Relaxed surfaces of NiGeB2O6 (R-3)

Miller indices refer to the conventional cell with roughly a = 4.6 Å, c = 14.2 Å. A slab's termination, or an adsorbate's site, needn't be the most stable one. Unless it was free, the lattice is the bulk crystal's, which may come from another functional.

A (10-14) slab (8 B, 4 Ge, 4 Ni and 24 O atoms, net moment 8 μB), relaxed in r2SCAN+U:
40
Lattice="4.5677 0 0 0 7.0978 0 0 0 23.6804" pbc="T T F"
O 3.929 6.178 7.048
O 0.866 2.675 7.143
B 4.525 0.064 7.681
O 1.376 0.195 7.726
O 3.243 3.438 7.758
B 0.061 3.503 7.866
Ni 2.364 5.41 7.902
Ge 2.222 1.842 8.021
O 3.803 0.993 8.497
O 0.648 4.422 8.742
O 1.661 2.1 9.736
O 3.048 5.635 9.82
Ni 4.538 1.192 10.499
B 2.288 3.063 10.505
O 3.658 3.102 10.515
Ge 0.014 4.765 10.482
O 0.915 6.431 10.493
B 2.286 6.475 10.6
O 1.533 3.917 11.256
O 2.893 0.302 11.412
O 3.959 5.076 12.269
O 0.751 1.46 12.424
B 4.565 6 13.081
Ge 2.269 0.612 13.199
O 3.194 2.275 13.166
B 4.563 2.315 13.176
Ni 2.313 4.186 13.181
O 1.369 6.044 13.188
O 0.623 3.277 13.944
O 3.804 6.84 13.86
O 1.636 0.955 14.938
O 3.048 4.384 15.183
Ge 0.062 3.535 15.659
B 2.223 1.874 15.815
Ni 4.488 7.065 15.778
O 3.608 1.939 15.922
O 0.907 5.182 15.955
B 2.327 5.313 15.999
O 1.418 2.702 16.538
O 2.922 6.297 16.633

A (01-12) slab (6 B, 3 Ge, 3 Ni and 18 O atoms, net moment 6 μB), relaxed in r2SCAN+U:
30
Lattice="4.5677 0 0 0 5.4328 0 0 0 24.2622" pbc="T T F"
O 1.157 4.369 7.182
B 4.413 4.389 7.522
O 3.556 0.06 7.725
O 3.718 3.243 7.892
Ge 2.289 4.286 8.601
Ni 4.548 1.571 8.7
O 1.63 2.635 9.335
O 0.869 5.281 9.49
O 3.236 4.672 10.266
B 2.261 2.078 10.434
B 0.038 4.655 10.393
O 3.634 2.014 10.489
O 1.523 1.523 11.454
O 0.625 4.039 11.475
Ge 0 2.389 12.131
Ni 2.284 5.105 12.131
O 3.943 0.739 12.787
O 3.045 3.254 12.808
B 2.307 2.699 13.829
O 0.934 2.763 13.773
B 4.53 0.122 13.869
O 1.332 0.106 13.996
O 3.699 4.929 14.772
O 2.938 2.143 14.928
Ni 0.02 3.206 15.562
Ge 2.278 0.492 15.661
O 0.849 1.535 16.371
O 1.012 4.717 16.537
B 0.155 0.388 16.741
O 3.411 0.408 17.08
